Relaxed structures: P-3m1 La2O3(01-11) on I-42d AgAlTe2(110)

2 cells of La2O3(01-11) on 1 of AgAlTe2(110), with [2-1-10] along [1-11]; the film is strained by +3.7% and −4.9% in the plane and +1.7% along its normal. The learned potential PET-MAD placed the film on the substrate, for up to three pairs of terminations. DFT then relaxed up to 6 Å on each side of the interface, with the rest of the substrate held and the rest of the film rigid, and the same atoms of each slab alone.

The interface (9 Ag, 9 Al, 28 La, 42 O and 18 Te atoms), relaxed in r2SCAN+rVV10:
106
Lattice="7.5008 0 0 -2.1458 7.1874 0 0 0 53.76" pbc="T T F"
Te 0.201 2.845 6.582
Te 2.62 6.291 7.229
Ag 7.16 0.499 7.85
Al 2.142 3.804 7.843
Ag -0.656 3.458 9.131
Te 3.977 2.705 9.319
Al 3.734 0.082 9.407
Te -0.849 6.293 9.554
Te 2.865 6.362 11.543
Al 0 0 11.633
Ag 2.677 3.594 11.633
Te 0.079 2.622 11.724
Te -0.994 6.216 13.783
Ag 3.75 0 13.874
Al -1.073 3.594 13.874
Te 3.938 2.768 13.965
Te 0.187 2.768 16.024
Ag 0 0 16.115
Al 2.677 3.594 16.115
Te 2.756 6.216 16.206
Te 3.829 2.622 18.265
Al 3.75 0 18.356
Ag -1.073 3.594 18.356
Te -0.886 6.362 18.447
Te 2.903 6.323 20.484
Al 0.019 0.02 20.583
Te 0.09 2.642 20.658
Ag 2.725 3.539 20.669
Te -0.91 6.264 22.703
Al 6.394 3.636 22.756
Ag 1.836 7.064 22.937
Te 3.958 2.671 22.999
Ag 6.969 0.266 24.459
Te 0.09 2.926 24.936
Al 2.701 3.384 25.216
Te 2.698 6.035 25.367
O 3.045 2.646 26.751
O 6.711 2.138 27.792
La 4.738 1.258 27.937
La 1.13 1.092 28.037
La -0.747 4.464 28.526
La 2.993 4.746 28.462
O 5.014 6.266 28.554
O 0.914 6.363 28.555
O 1.297 3.337 29.089
O 4.675 3.353 29.117
O 4.992 0.753 30.216
O 1.273 0.817 30.307
O -0.737 4.728 31.039
La 0.996 6.74 31.007
La 4.741 6.771 30.995
O 2.977 4.877 31.168
La 1.238 2.936 31.427
La 4.955 2.91 31.42
O 3.111 1.759 32.222
O 6.838 1.764 32.201
O 1.104 6.267 33.327
O 4.855 6.267 33.327
La -0.767 5.041 34.06
La 2.983 5.041 34.06
O 1.217 3.136 34.28
O 4.968 3.136 34.28
La 3.202 1.232 34.502
La 6.952 1.232 34.502
O 1.329 0.007 35.239
O 5.08 0.007 35.239
O -0.706 4.554 36.343
O 3.044 4.554 36.343
La 1.172 3.329 37.075
La 4.923 3.329 37.075
O 3.157 1.424 37.295
O 6.907 1.424 37.295
La -0.755 6.707 37.518
La 2.996 6.707 37.518
O 1.123 5.482 38.254
O 4.873 5.482 38.254
O 1.233 2.842 39.358
O 4.984 2.842 39.358
La 3.112 1.617 40.091
La 6.862 1.617 40.091
O -0.8 6.899 40.311
O 2.951 6.899 40.311
La 1.185 4.995 40.533
La 4.936 4.995 40.533
O -0.688 3.77 41.27
O 3.063 3.77 41.27
O 3.199 1.143 42.372
O 6.95 1.143 42.372
La -0.821 7.149 43.094
La 2.929 7.149 43.094
O 1.179 5.249 43.441
O 4.93 5.249 43.441
La -0.595 3.326 43.597
La 3.156 3.326 43.597
O 1.284 2.099 44.297
O 5.034 2.099 44.297
O -0.691 6.723 45.359
O 3.06 6.723 45.359
O -0.675 3.786 46.137
O 3.076 3.786 46.137
La 1.179 5.531 46.059
La 4.929 5.531 46.059
La 1.451 1.623 46.578
La 5.202 1.623 46.578
O 3.319 0.468 47.228
O 7.069 0.468 47.228

The strained slab of P-3m1 La2O3(01-11) alone (28 La and 42 O atoms), relaxed in r2SCAN+rVV10:
70
Lattice="7.5008 0 0 -2.1458 7.1874 0 0 0 33.6" pbc="T T F"
O -0.721 2.436 6.825
O 3.03 2.435 6.827
La 1.143 1.293 7.502
La 4.894 1.292 7.503
O 1.131 6.313 7.922
O 4.88 6.313 7.921
La -0.729 4.573 7.996
La 3.022 4.574 7.997
O 1.142 3.385 8.708
O 4.894 3.385 8.708
O 1.319 0.795 9.776
O 5.07 0.795 9.777
La 1.052 6.757 10.488
La 4.803 6.757 10.488
O -0.727 4.842 10.644
O 3.023 4.842 10.642
La 1.27 2.94 10.985
La 5.021 2.94 10.985
O 3.148 1.767 11.724
O 6.899 1.767 11.723
O 1.145 6.302 12.827
O 4.895 6.302 12.827
La -0.727 5.077 13.56
La 3.023 5.077 13.56
O 1.258 3.172 13.78
O 5.008 3.172 13.78
La 3.242 1.267 14.002
La 6.993 1.267 14.002
O 1.37 0.043 14.739
O 5.12 0.043 14.739
O -0.666 4.59 15.843
O 3.084 4.59 15.843
La 1.213 3.365 16.576
La 4.963 3.365 16.576
O 3.197 1.459 16.796
O 6.948 1.459 16.796
La -0.714 6.743 17.018
La 3.036 6.743 17.018
O 1.163 5.518 17.754
O 4.914 5.518 17.754
O 1.274 2.878 18.858
O 5.024 2.878 18.858
La 3.152 1.652 19.591
La 6.903 1.652 19.591
O -0.759 6.935 19.811
O 2.991 6.935 19.811
La 1.226 5.031 20.034
La 4.976 5.031 20.034
O -0.647 3.806 20.77
O 3.103 3.806 20.77
O 3.24 1.179 21.872
O 6.99 1.179 21.872
La -0.781 7.185 22.594
La 2.97 7.185 22.594
O 1.22 5.285 22.941
O 4.97 5.285 22.941
La -0.554 3.362 23.098
La 3.196 3.362 23.098
O 1.324 2.135 23.798
O 5.075 2.135 23.798
O -0.65 6.758 24.86
O 3.1 6.758 24.86
O -0.634 3.822 25.637
O 3.116 3.822 25.637
La 1.219 5.567 25.559
La 4.969 5.567 25.559
La 1.492 1.658 26.078
La 5.242 1.658 26.078
O 3.359 0.503 26.729
O 7.11 0.503 26.729
